Relaxed structures from a DFT study of Mo(C6H6)2 adsorbed on hydroxylated monoclinic ZrO2(-111), with 4.5 bridging OH per nm²

They can include metastable forms and reference structures, such as a clean host or a free molecule. Learned potentials proposed many of the starting structures, and made any amorphous part.

A slab (C12H24MoO78Zr36), relaxed in r2SCAN+rVV10 with the first 45 atoms held:
151
Lattice="11.9703 0 0 -4.9808 11.1149 0 0 0 31" pbc="T T F"
H 0.136 2.003 5.001
H 6.455 5.707 5.001
H 0.808 9.414 5
H 7.439 2.711 5.131
H 1.79 6.416 5.131
H -3.862 10.115 5.135
O -0.314 2.757 5.399
O 6.005 6.461 5.4
O 0.357 10.167 5.4
O 7.946 3.331 5.665
O 2.297 7.037 5.664
O -3.355 10.739 5.665
O 10.665 0.424 6.316
O 5.014 4.129 6.315
O -0.636 7.834 6.316
O 4.149 0.677 6.63
O 8.146 0.699 6.563
Zr 9.684 2.355 6.648
O -1.501 4.382 6.631
O 2.496 4.404 6.561
Zr 4.033 6.059 6.648
O -3.155 8.109 6.562
O 4.819 8.087 6.63
Zr -1.617 9.764 6.647
Zr 3.741 2.632 7.046
Zr -1.91 6.337 7.046
Zr 4.411 10.042 7.046
Zr 6.226 0.108 7.101
Zr 0.575 3.813 7.1
Zr 6.894 7.518 7.101
O 1.75 2.014 7.175
O 8.07 5.719 7.178
O 2.42 9.424 7.178
Zr 0.501 0.4 7.405
Zr 6.821 4.106 7.405
Zr 1.17 7.811 7.405
O 5.89 2.14 7.743
O 0.24 5.845 7.743
O 6.559 9.55 7.743
O -0.659 2.231 8.026
O 5.661 5.936 8.027
O 0.011 9.641 8.027
O 8.57 3.07 8.241
O 2.919 6.775 8.241
O -2.731 10.48 8.24
O 3.797 3.011 8.989
O -1.853 6.721 8.985
O 4.467 10.425 8.988
O 6.686 0.197 9.32
O 1.035 3.899 9.316
O 7.353 7.606 9.316
O 0.241 0.317 9.545
O 6.562 4.02 9.546
O 0.91 7.725 9.546
Zr 5.563 2.031 9.845
Zr -0.087 5.735 9.843
Zr 6.229 9.441 9.844
O 4.246 0.465 10.011
O -1.405 4.169 10.009
O 4.915 7.873 10.012
Zr -0.281 2.341 10.171
Zr 6.035 6.045 10.17
Zr 0.386 9.751 10.169
Zr 8.62 3.558 10.262
Zr 2.968 7.259 10.264
Zr -2.682 10.973 10.264
O 9.744 1.727 10.427
O 4.092 5.429 10.419
O -1.559 9.14 10.423
Zr 8.425 0.159 10.587
Zr 2.774 3.862 10.587
Zr -2.877 7.573 10.578
O 1.773 1.878 10.89
O 8.095 5.582 10.883
O 2.446 9.283 10.885
O 7.305 1.996 11.116
O 1.651 5.697 11.11
O -3.999 9.408 11.108
O 4.547 2.882 11.442
O -1.116 6.591 11.43
O 5.205 10.287 11.44
O -0.215 2.857 12.197
O 6.091 6.538 12.198
O 0.447 10.252 12.194
O 8.998 3.668 12.398
O 3.341 7.356 12.398
O -2.306 11.08 12.401
O 8.094 0.046 12.691
O 2.456 3.754 12.687
O -3.208 7.465 12.682
Zr 1.526 1.789 13.043
Zr 7.845 5.492 13.023
Zr 2.196 9.186 13.023
O 0.267 0.17 13.238
Zr 7.773 2.086 13.327
O 6.596 3.885 13.267
Zr 2.109 5.784 13.335
O 0.937 7.593 13.259
Zr -3.534 9.498 13.319
Zr 4.608 3.263 13.381
Zr -1.055 6.972 13.366
Zr 5.263 10.666 13.381
O 9.831 1.513 13.797
Zr -1.338 3.564 13.774
O 0.171 5.213 13.813
O 4.192 5.218 13.807
Zr 4.966 7.24 13.792
O -1.459 8.934 13.783
Zr -0.675 10.951 13.783
O 5.855 1.494 13.877
O 6.519 8.899 13.868
O 3.338 1.76 14.12
O -2.334 5.485 14.123
O 3.994 9.165 14.114
O 0.389 2.606 14.716
O 6.714 6.274 14.769
O 1.064 9.974 14.769
O 8.666 3.146 15.045
O 2.991 6.841 15.034
O -2.644 10.539 15.044
H 7.221 6.923 15.267
H 1.58 10.614 15.271
H 8.214 3.906 15.431
H 2.54 7.597 15.429
H 11.613 0.085 15.516
H 1.912 0.128 15.553
H 0.385 2.192 15.599
H 2.602 2.396 16.237
H 9.937 1.727 16.415
C 11.352 0.079 16.57
H 0.947 4.087 17.036
H -4.245 9.558 17.02
C 10.439 1.035 17.083
C 2.262 2.378 17.267
C 7.014 10.266 17.428
C 1.325 3.338 17.723
H 3.456 0.644 17.795
Mo 0.472 1.253 18.204
C 2.758 1.393 18.153
C 10.18 1.068 18.473
C 6.742 10.299 18.815
H 9.497 1.805 18.877
C 0.895 3.323 19.072
C 10.819 0.144 19.337
H 0.176 4.053 19.422
C 2.329 1.376 19.503
H 7.239 9.606 19.483
C 1.404 2.346 19.962
H 2.697 0.616 20.181
H 10.633 0.185 20.403
H 1.066 2.324 20.992

A slab (C12H24MoO78Zr36), relaxed in r2SCAN+rVV10 with the first 45 atoms held:
151
Lattice="11.9703 0 0 -4.9808 11.1149 0 0 0 31" pbc="T T F"
H 0.136 2.003 5.001
H 6.455 5.707 5.001
H 0.808 9.414 5
H 7.439 2.711 5.131
H 1.79 6.416 5.131
H -3.862 10.115 5.135
O -0.314 2.757 5.399
O 6.005 6.461 5.4
O 0.357 10.167 5.4
O 7.946 3.331 5.665
O 2.297 7.037 5.664
O -3.355 10.739 5.665
O 10.665 0.424 6.316
O 5.014 4.129 6.315
O -0.636 7.834 6.316
O 4.149 0.677 6.63
O 8.146 0.699 6.563
Zr 9.684 2.355 6.648
O -1.501 4.382 6.631
O 2.496 4.404 6.561
Zr 4.033 6.059 6.648
O -3.155 8.109 6.562
O 4.819 8.087 6.63
Zr -1.617 9.764 6.647
Zr 3.741 2.632 7.046
Zr -1.91 6.337 7.046
Zr 4.411 10.042 7.046
Zr 6.226 0.108 7.101
Zr 0.575 3.813 7.1
Zr 6.894 7.518 7.101
O 1.75 2.014 7.175
O 8.07 5.719 7.178
O 2.42 9.424 7.178
Zr 0.501 0.4 7.405
Zr 6.821 4.106 7.405
Zr 1.17 7.811 7.405
O 5.89 2.14 7.743
O 0.24 5.845 7.743
O 6.559 9.55 7.743
O -0.659 2.231 8.026
O 5.661 5.936 8.027
O 0.011 9.641 8.027
O 8.57 3.07 8.241
O 2.919 6.775 8.241
O -2.731 10.48 8.24
O 3.797 3.008 8.989
O -1.852 6.719 8.986
O 4.466 10.422 8.993
O 6.69 0.197 9.323
O 1.036 3.897 9.315
O 7.351 7.609 9.319
O 0.242 0.316 9.544
O 6.561 4.017 9.546
O 0.911 7.724 9.547
Zr 5.564 2.029 9.845
Zr -0.087 5.733 9.843
Zr 6.224 9.446 9.854
O 4.248 0.463 10.009
O -1.405 4.169 10.007
O 4.914 7.874 10.021
Zr -0.283 2.339 10.167
Zr 6.036 6.045 10.169
Zr 0.389 9.751 10.169
Zr 8.62 3.558 10.259
Zr 2.967 7.256 10.263
Zr -2.679 10.967 10.258
O 9.741 1.73 10.418
O 4.09 5.426 10.412
O -1.557 9.136 10.419
Zr 8.434 0.157 10.601
Zr 2.775 3.861 10.585
Zr -2.876 7.569 10.579
O 1.777 1.872 10.885
O 8.095 5.583 10.876
O 2.449 9.282 10.888
O 7.305 1.994 11.119
O 1.649 5.691 11.11
O -3.995 9.41 11.108
O 4.542 2.879 11.443
O -1.112 6.581 11.438
O 5.216 10.306 11.459
O -0.216 2.846 12.19
O 6.087 6.516 12.196
O 0.44 10.246 12.195
O 8.988 3.677 12.392
O 3.339 7.342 12.391
O -2.306 11.073 12.396
O 8.088 0.045 12.708
O 2.446 3.75 12.692
O -3.203 7.456 12.681
Zr 1.526 1.778 13.021
Zr 7.842 5.488 13.018
Zr 2.195 9.18 13.019
O 0.269 0.181 13.283
Zr 7.765 2.086 13.32
O 6.59 3.881 13.273
Zr 2.117 5.785 13.329
O 0.935 7.581 13.252
Zr -3.537 9.494 13.31
Zr 4.6 3.255 13.383
Zr -1.052 6.965 13.375
Zr 5.265 10.669 13.423
O 9.84 1.543 13.745
Zr -1.352 3.552 13.77
O 4.187 5.21 13.811
Zr 4.969 7.241 13.789
O -1.464 8.922 13.796
O 6.517 8.875 13.798
Zr -0.678 10.946 13.788
O 5.842 1.488 13.875
O 0.191 5.194 13.871
O 3.32 1.757 14.122
O -2.33 5.472 14.119
O 3.993 9.143 14.079
O 0.382 2.564 14.774
O 6.719 6.274 14.771
O 1.062 9.963 14.762
O 8.659 3.133 15.042
O 2.993 6.84 15.034
O -2.654 10.539 15.041
H 0.891 3.218 15.266
H 7.229 6.93 15.257
H 1.602 10.583 15.265
H 1.886 0.196 15.416
H 8.206 3.891 15.429
H 2.559 7.609 15.424
H 11.296 0.717 15.985
H 8.887 1.158 16.404
C 5.683 11.026 16.35
H 7.295 9.572 16.482
C 9.285 0.17 16.613
C 6.241 9.752 16.661
C 5.41 8.727 17.18
C 3.487 10.261 17.159
H 5.828 7.755 17.422
C 4.037 8.983 17.432
H 2.444 10.457 17.389
H 3.416 8.202 17.855
Mo 5.268 10.551 18.531
H 0.069 1.841 19.166
C 11.451 1.045 19.607
H -3.858 10.74 19.647
H 9.619 2.208 19.676
C 10.08 1.254 19.898
C 7.068 10.906 19.884
C 6.296 9.86 20.447
C 9.31 0.207 20.463
H 6.751 8.897 20.643
H 8.258 0.362 20.669
C 4.925 10.067 20.737
H 4.333 9.266 21.163

A slab (C12H24MoO78Zr36), relaxed in r2SCAN+rVV10 with the first 45 atoms held:
151
Lattice="11.9703 0 0 -4.9808 11.1149 0 0 0 31" pbc="T T F"
H 0.136 2.003 5.001
H 6.455 5.707 5.001
H 0.808 9.414 5
H 7.439 2.711 5.131
H 1.79 6.416 5.131
H -3.862 10.115 5.135
O -0.314 2.757 5.399
O 6.005 6.461 5.4
O 0.357 10.167 5.4
O 7.946 3.331 5.665
O 2.297 7.037 5.664
O -3.355 10.739 5.665
O 10.665 0.424 6.316
O 5.014 4.129 6.315
O -0.636 7.834 6.316
O 4.149 0.677 6.63
O 8.146 0.699 6.563
Zr 9.684 2.355 6.648
O -1.501 4.382 6.631
O 2.496 4.404 6.561
Zr 4.033 6.059 6.648
O -3.155 8.109 6.562
O 4.819 8.087 6.63
Zr -1.617 9.764 6.647
Zr 3.741 2.632 7.046
Zr -1.91 6.337 7.046
Zr 4.411 10.042 7.046
Zr 6.226 0.108 7.101
Zr 0.575 3.813 7.1
Zr 6.894 7.518 7.101
O 1.75 2.014 7.175
O 8.07 5.719 7.178
O 2.42 9.424 7.178
Zr 0.501 0.4 7.405
Zr 6.821 4.106 7.405
Zr 1.17 7.811 7.405
O 5.89 2.14 7.743
O 0.24 5.845 7.743
O 6.559 9.55 7.743
O -0.659 2.231 8.026
O 5.661 5.936 8.027
O 0.011 9.641 8.027
O 8.57 3.07 8.241
O 2.919 6.775 8.241
O -2.731 10.48 8.24
O 3.797 3.009 8.989
O -1.853 6.72 8.986
O 4.465 10.423 8.993
O 6.69 0.197 9.323
O 1.036 3.898 9.315
O 7.351 7.61 9.319
O 0.241 0.317 9.545
O 6.561 4.018 9.546
O 0.911 7.724 9.547
Zr 5.564 2.029 9.845
Zr -0.088 5.734 9.843
Zr 6.223 9.446 9.855
O 4.247 0.464 10.009
O -1.405 4.17 10.006
O 4.913 7.875 10.02
Zr -0.284 2.34 10.167
Zr 6.035 6.046 10.169
Zr 0.389 9.751 10.169
Zr 8.619 3.56 10.258
Zr 2.967 7.257 10.263
Zr -2.68 10.967 10.258
O 9.741 1.731 10.418
O 4.089 5.426 10.413
O -1.557 9.136 10.42
Zr 8.434 0.157 10.601
Zr 2.774 3.861 10.585
Zr -2.877 7.57 10.579
O 1.777 1.873 10.885
O 8.094 5.585 10.876
O 2.447 9.283 10.888
O 7.305 1.995 11.119
O 1.648 5.692 11.11
O -3.996 9.41 11.108
O 4.541 2.88 11.443
O -1.113 6.581 11.438
O 5.214 10.305 11.46
O -0.216 2.85 12.188
O 6.087 6.52 12.196
O 0.438 10.248 12.195
O 8.987 3.681 12.39
O 3.338 7.343 12.391
O -2.308 11.073 12.397
O 8.088 0.046 12.708
O 2.446 3.751 12.693
O -3.205 7.459 12.681
Zr 1.525 1.779 13.021
Zr 7.841 5.49 13.018
Zr 2.194 9.181 13.019
O 0.266 0.183 13.279
Zr 7.763 2.089 13.317
O 6.588 3.883 13.27
Zr 2.116 5.786 13.329
O 0.934 7.582 13.251
Zr -3.539 9.496 13.312
Zr 4.599 3.256 13.383
Zr -1.053 6.967 13.375
Zr 5.262 10.671 13.424
O 9.838 1.548 13.74
Zr -1.352 3.555 13.767
O 4.186 5.211 13.811
Zr 4.968 7.242 13.789
O -1.466 8.924 13.797
O 6.516 8.879 13.807
Zr -0.679 10.947 13.787
O 5.841 1.491 13.874
O 0.19 5.196 13.871
O 3.319 1.758 14.122
O -2.331 5.475 14.118
O 3.991 9.144 14.08
O 0.38 2.565 14.773
O 6.716 6.275 14.771
O 1.06 9.963 14.761
O 8.657 3.14 15.038
O 2.994 6.842 15.035
O -2.661 10.539 15.042
H 0.889 3.217 15.267
H 7.226 6.931 15.259
H 1.602 10.576 15.27
H 1.877 0.194 15.418
H 8.204 3.898 15.426
H 2.561 7.61 15.427
H 11.288 0.703 15.951
H 8.888 1.216 16.337
C 5.652 11.038 16.335
H 7.226 9.551 16.526
C 9.258 0.225 16.578
C 6.176 9.763 16.693
C 5.318 8.778 17.244
C 3.433 10.356 17.154
H 2.396 10.588 17.374
H 5.711 7.806 17.521
C 3.951 9.076 17.479
H 3.308 8.328 17.927
Mo 5.21 10.661 18.525
H -0.015 1.992 19.053
C 11.378 1.21 19.531
H 9.533 2.356 19.547
H -3.918 10.925 19.631
C 10.005 1.418 19.812
C -4.963 11.09 19.861
C 9.244 0.39 20.422
C 6.245 10.063 20.472
H 8.191 0.543 20.622
H 6.709 9.114 20.712
C 4.872 10.27 20.753
H 4.288 9.483 21.215

A slab (C12H24MoO78Zr36), relaxed in r2SCAN+rVV10 with the first 45 atoms held:
151
Lattice="11.9703 0 0 -4.9808 11.1149 0 0 0 31" pbc="T T F"
H 0.136 2.003 5.001
H 6.455 5.707 5.001
H 0.808 9.414 5
H 7.439 2.711 5.131
H 1.79 6.416 5.131
H -3.862 10.115 5.135
O -0.314 2.757 5.399
O 6.005 6.461 5.4
O 0.357 10.167 5.4
O 7.946 3.331 5.665
O 2.297 7.037 5.664
O -3.355 10.739 5.665
O 10.665 0.424 6.316
O 5.014 4.129 6.315
O -0.636 7.834 6.316
O 4.149 0.677 6.63
O 8.146 0.699 6.563
Zr 9.684 2.355 6.648
O -1.501 4.382 6.631
O 2.496 4.404 6.561
Zr 4.033 6.059 6.648
O -3.155 8.109 6.562
O 4.819 8.087 6.63
Zr -1.617 9.764 6.647
Zr 3.741 2.632 7.046
Zr -1.91 6.337 7.046
Zr 4.411 10.042 7.046
Zr 6.226 0.108 7.101
Zr 0.575 3.813 7.1
Zr 6.894 7.518 7.101
O 1.75 2.014 7.175
O 8.07 5.719 7.178
O 2.42 9.424 7.178
Zr 0.501 0.4 7.405
Zr 6.821 4.106 7.405
Zr 1.17 7.811 7.405
O 5.89 2.14 7.743
O 0.24 5.845 7.743
O 6.559 9.55 7.743
O -0.659 2.231 8.026
O 5.661 5.936 8.027
O 0.011 9.641 8.027
O 8.57 3.07 8.241
O 2.919 6.775 8.241
O -2.731 10.48 8.24
O 3.797 3.015 8.985
O -1.854 6.72 8.988
O 4.467 10.42 8.99
O 6.686 0.194 9.317
O 1.033 3.9 9.315
O 7.356 7.606 9.319
O 0.242 0.314 9.545
O 6.561 4.019 9.546
O 0.91 7.727 9.546
Zr 5.563 2.029 9.843
Zr -0.091 5.736 9.844
Zr 6.232 9.441 9.845
O 4.246 0.464 10.01
O -1.405 4.167 10.012
O 4.916 7.875 10.011
Zr -0.285 2.339 10.17
Zr 6.036 6.045 10.169
Zr 0.389 9.75 10.172
Zr 8.618 3.553 10.264
Zr 2.967 7.268 10.264
Zr -2.68 10.967 10.262
O 9.742 1.723 10.418
O 4.091 5.435 10.423
O -1.556 9.136 10.427
Zr 8.424 0.156 10.588
Zr 2.773 3.867 10.578
Zr -2.876 7.568 10.587
O 1.775 1.876 10.882
O 8.096 5.577 10.885
O 2.443 9.287 10.891
O 7.301 1.991 11.111
O 1.652 5.702 11.105
O -3.996 9.406 11.116
O 4.534 2.885 11.43
O -1.116 6.58 11.439
O 5.216 10.291 11.443
O -0.23 2.831 12.198
O 6.098 6.547 12.194
O 0.456 10.266 12.199
O 8.991 3.65 12.398
O 3.344 7.374 12.401
O -2.303 11.079 12.398
O 8.106 0.047 12.689
O 2.442 3.758 12.681
O -3.207 7.455 12.691
Zr 1.525 1.786 13.023
Zr 7.846 5.479 13.023
Zr 2.195 9.197 13.045
O 0.934 7.58 13.233
O 0.276 0.179 13.269
Zr 7.76 2.078 13.335
O 6.588 3.886 13.26
Zr 2.114 5.791 13.316
Zr -3.527 9.496 13.326
Zr 4.596 3.266 13.365
Zr -1.06 6.96 13.38
Zr 5.277 10.671 13.382
O 5.821 1.505 13.811
O 9.843 1.512 13.806
Zr -1.354 3.534 13.791
O 4.192 5.229 13.78
Zr 4.975 7.243 13.782
O -1.47 8.924 13.793
Zr -0.669 10.974 13.774
O 0.197 5.191 13.862
O 6.525 8.902 13.876
O 3.315 1.78 14.123
O -2.328 5.458 14.114
O 4.007 9.166 14.121
O 1.058 10.013 14.726
O 0.394 2.568 14.769
O 6.713 6.268 14.769
O 8.642 3.135 15.034
O 2.994 6.823 15.042
O -2.632 10.555 15.045
H 0.903 3.218 15.265
H 7.229 6.909 15.27
H 1.897 0.2 15.431
H 8.192 3.891 15.428
H 0.269 7.5 15.456
H 2.554 7.509 15.564
H 1.04 9.575 15.596
H 3.275 9.637 16.283
H -1.377 9.135 16.421
C -0.018 7.435 16.501
H 1.273 5.73 16.872
C -0.903 8.394 17.056
H 6.654 0.229 17.155
C 0.583 6.44 17.312
C 2.929 9.582 17.31
H 4.057 7.784 17.759
C 2.024 10.553 17.808
Mo 1.098 8.481 18.195
C 3.387 8.541 18.151
C -1.172 8.363 18.444
C 0.3 6.41 18.697
H -1.834 9.1 18.882
C 1.593 10.493 19.155
H 0.766 5.665 19.33
C -0.572 7.374 19.262
H 5.88 0.117 19.537
C 2.955 8.48 19.499
C 2.066 9.461 20.002
H 3.297 7.678 20.143
H -0.766 7.365 20.328
H 1.726 9.406 21.029

A slab (C12H24MoO78Zr36), relaxed in r2SCAN+rVV10 with the first 45 atoms held:
151
Lattice="11.9703 0 0 -4.9808 11.1149 0 0 0 31" pbc="T T F"
H 0.136 2.003 5.001
H 6.455 5.707 5.001
H 0.808 9.414 5
H 7.439 2.711 5.131
H 1.79 6.416 5.131
H -3.862 10.115 5.135
O -0.314 2.757 5.399
O 6.005 6.461 5.4
O 0.357 10.167 5.4
O 7.946 3.331 5.665
O 2.297 7.037 5.664
O -3.355 10.739 5.665
O 10.665 0.424 6.316
O 5.014 4.129 6.315
O -0.636 7.834 6.316
O 4.149 0.677 6.63
O 8.146 0.699 6.563
Zr 9.684 2.355 6.648
O -1.501 4.382 6.631
O 2.496 4.404 6.561
Zr 4.033 6.059 6.648
O -3.155 8.109 6.562
O 4.819 8.087 6.63
Zr -1.617 9.764 6.647
Zr 3.741 2.632 7.046
Zr -1.91 6.337 7.046
Zr 4.411 10.042 7.046
Zr 6.226 0.108 7.101
Zr 0.575 3.813 7.1
Zr 6.894 7.518 7.101
O 1.75 2.014 7.175
O 8.07 5.719 7.178
O 2.42 9.424 7.178
Zr 0.501 0.4 7.405
Zr 6.821 4.106 7.405
Zr 1.17 7.811 7.405
O 5.89 2.14 7.743
O 0.24 5.845 7.743
O 6.559 9.55 7.743
O -0.659 2.231 8.026
O 5.661 5.936 8.027
O 0.011 9.641 8.027
O 8.57 3.07 8.241
O 2.919 6.775 8.241
O -2.731 10.48 8.24
O 3.792 3.02 8.983
O -1.854 6.709 8.994
O 4.472 10.435 8.989
O 6.679 0.188 9.311
O 1.033 3.903 9.311
O 7.358 7.599 9.323
O 0.241 0.31 9.54
O 6.565 4.027 9.544
O 0.913 7.725 9.548
Zr -0.09 5.733 9.847
Zr 5.554 2.035 9.852
Zr 6.228 9.44 9.852
O 4.246 0.46 10.027
O -1.408 4.167 10.024
O 4.915 7.882 10.007
Zr -0.272 2.333 10.128
Zr 6.04 6.043 10.174
Zr 0.39 9.748 10.169
Zr 8.613 3.546 10.276
Zr 2.969 7.271 10.259
Zr -2.678 10.953 10.257
O 9.758 1.73 10.442
O 4.091 5.446 10.416
O -1.563 9.124 10.408
Zr 8.42 0.167 10.58
Zr 2.787 3.871 10.589
Zr -2.876 7.559 10.597
O 1.786 1.869 10.867
O 8.105 5.564 10.906
O 2.453 9.301 10.886
O 7.3 1.99 11.075
O 1.655 5.703 11.114
O -4.003 9.395 11.116
O 4.531 2.913 11.431
O -1.105 6.58 11.46
O 5.214 10.31 11.454
O -0.18 2.881 12.145
O 6.104 6.565 12.188
O 0.433 10.187 12.195
O 3.334 7.39 12.389
O -2.315 11.047 12.387
O 8.963 3.628 12.466
O 8.121 0.077 12.697
O 2.446 3.753 12.7
O -3.205 7.447 12.709
Zr 1.562 1.761 13.002
Zr 7.839 5.478 13.045
Zr 2.179 9.202 13.034
O 0.249 0.209 13.235
O 6.572 3.889 13.248
Zr 2.147 5.809 13.318
O 0.94 7.588 13.3
Zr -3.545 9.494 13.329
Zr 7.709 2.057 13.374
Zr 4.583 3.264 13.406
Zr -1.055 6.96 13.402
Zr 5.26 10.726 13.388
O 5.746 1.442 13.637
Zr -1.23 3.564 13.672
O 4.192 5.26 13.745
Zr 4.978 7.284 13.77
O -1.472 8.908 13.809
Zr -0.677 10.952 13.783
O 9.803 1.632 13.926
O 0.214 5.194 13.852
O 6.494 8.951 13.857
O 3.292 1.736 14.097
O -2.318 5.403 14.132
O 4 9.2 14.092
O 0.415 2.56 14.739
O 6.708 6.309 14.746
O 1.077 10.028 14.762
O 3.042 6.865 15.033
O -2.68 10.541 15.024
H 0.936 3.173 15.269
H 1.849 0.174 15.433
O 7.721 2.662 15.397
H 7.22 6.848 15.357
H 1.534 10.643 15.364
H 7.017 3.329 15.479
H 2.585 7.605 15.45
H 3.874 3.284 15.78
H 10.107 1.06 16.044
H 3.573 10.2 16.052
C 4.795 3.106 16.337
H 4.588 0.923 16.405
H 5.309 5.166 16.587
C 9.545 0.819 16.94
C 5.1 1.772 16.854
C 5.496 4.138 16.871
C 3.6 10.893 16.884
Mo 7.448 1.681 17.367
C 6.451 3.801 17.908
C 9.607 1.745 18.004
H 10.32 2.557 17.999
H 2.045 9.864 18.033
C 2.748 10.688 18.019
C 5.379 1.667 18.256
H 7.108 4.579 18.283
C 6.095 2.745 18.809
H 5.064 0.826 18.862
C 8.764 1.512 19.137
C 7.941 0.359 19.178
H 6.354 2.768 19.861
H 7.265 0.238 20.019
H 8.815 2.172 19.994
